Relaxed structures from a DFT study of these cases:
- methoxo(methyl)bis(methylcyclopentadienyl)hafnium adsorbed on bare cubic TaN(100), distorted
- the reaction Hf(MeCp)2Me(OMe) → Hf(MeCp)2(OMe)* + Me* (Hf(MeCp)2Me(OMe) = methoxo(methyl)bis(methylcyclopentadienyl)hafnium) on bare cubic TaN(100), distorted

They can include metastable forms and reference structures, such as a clean host or a free molecule. Learned potentials proposed many of the starting structures, and made any amorphous part.

A slab (C14H20HfN48OTa48), relaxed in r2SCAN+rVV10 with the first 32 atoms held:
132
Lattice="12.4087 0 0 0 12.4087 0 0 0 27.5" pbc="T T F"
N 0 0 6
N 3.102 0 6
N 6.204 0 6
N 9.306 0 6
Ta 1.551 1.551 6
Ta 4.653 1.551 6
Ta 7.755 1.551 6
Ta 10.858 1.551 6
N 0 3.102 6
N 3.102 3.102 6
N 6.204 3.102 6
N 9.306 3.102 6
Ta 1.551 4.653 6
Ta 4.653 4.653 6
Ta 7.755 4.653 6
Ta 10.858 4.653 6
N 0 6.204 6
N 3.102 6.204 6
N 6.204 6.204 6
N 9.306 6.204 6
Ta 1.551 7.755 6
Ta 4.653 7.755 6
Ta 7.755 7.755 6
Ta 10.858 7.755 6
N 0 9.306 6
N 3.102 9.306 6
N 6.204 9.306 6
N 9.306 9.306 6
Ta 1.551 10.858 6
Ta 4.653 10.858 6
Ta 7.755 10.858 6
Ta 10.858 10.858 6
N 4.597 1.351 8.11
N 10.83 1.41 8.128
N 1.609 1.73 8.104
N 7.784 1.704 8.135
Ta 9.44 3.151 8.122
N 1.602 4.477 8.098
N 7.725 4.473 8.137
N 4.608 4.837 8.102
Ta 9.186 6.154 8.114
N 4.602 7.564 8.095
N 10.829 7.606 8.135
N 7.788 7.9 8.14
N 1.586 7.951 8.093
Ta 9.432 9.348 8.114
N 1.585 10.667 8.104
N 4.614 11.028 8.1
N 10.872 11.043 8.147
Ta 9.168 12.364 8.111
Ta 0.152 0.013 8.194
Ta 3.321 3.098 8.156
Ta 6.05 3.086 8.189
N 10.89 4.817 8.167
Ta 0.153 6.195 8.221
Ta 2.877 6.215 8.156
Ta 6.282 6.199 8.232
Ta 3.309 9.3 8.162
Ta 6.051 9.289 8.2
Ta 12.315 9.321 8.235
N 7.726 10.675 8.15
Ta 2.889 12.387 8.154
Ta 6.285 12.4 8.232
Ta 12.339 3.145 8.257
Ta 7.617 1.425 10.232
Ta 4.774 1.455 10.225
Ta 1.417 1.656 10.223
Ta 10.984 1.68 10.241
Ta 4.776 4.727 10.226
Ta 7.619 4.765 10.232
Ta 7.629 7.637 10.235
Ta 4.784 7.677 10.219
Ta 1.438 7.857 10.21
Ta 10.989 7.892 10.238
Ta 10.985 10.743 10.244
Ta 1.436 10.783 10.225
Ta 4.772 10.926 10.222
Ta 7.627 10.967 10.246
N 9.297 0.001 10.337
N 3.154 3.084 10.314
N 9.289 3.09 10.325
Ta 1.444 4.553 10.331
N 3.082 6.208 10.295
N 9.301 6.2 10.316
N 3.061 0.012 10.353
Ta 10.957 4.55 10.383
N 3.143 9.307 10.376
N 9.31 9.306 10.353
N 6.234 3.089 10.542
N 12.375 6.236 10.522
N 12.38 12.405 10.529
N 6.241 9.301 10.554
N 6.178 6.206 10.927
N 0.023 9.316 10.93
N 6.181 12.395 10.936
N 12.402 3.002 11.234
H 10.246 0.631 12.409
O 10.688 4.583 12.533
H 0.865 5.089 12.509
H 1.89 2.313 12.707
C 1.838 4.604 12.718
H 8.785 5.338 12.874
H 1.811 7.316 12.914
H 8.443 2.824 13.022
H 10.108 6.511 13.022
H 3.583 7.352 12.952
C 9.816 5.474 13.22
C 10.7 1.09 13.284
C 2.019 3.245 13.265
H 0.307 0.148 13.364
Hf 12.026 3.239 13.394
C 2.725 5.444 13.443
C 2.693 6.931 13.44
C 11.967 0.767 13.839
C 8.604 2.42 14.027
C 3.12 3.319 14.139
H 7.894 1.6 14.165
C 10.005 1.929 14.197
C 3.543 4.644 14.251
H 9.868 5.287 14.291
H 2.664 7.334 14.455
H 3.605 2.458 14.582
H 12.386 5.818 14.607
H 8.36 3.199 14.751
H 4.337 5.008 14.889
C 12.285 4.806 15.017
C 12.067 1.415 15.086
C 10.857 2.127 15.307
H 0.817 4.589 15.542
H 0.513 1.401 15.746
H 11.508 4.856 15.786
H 10.626 2.725 16.175
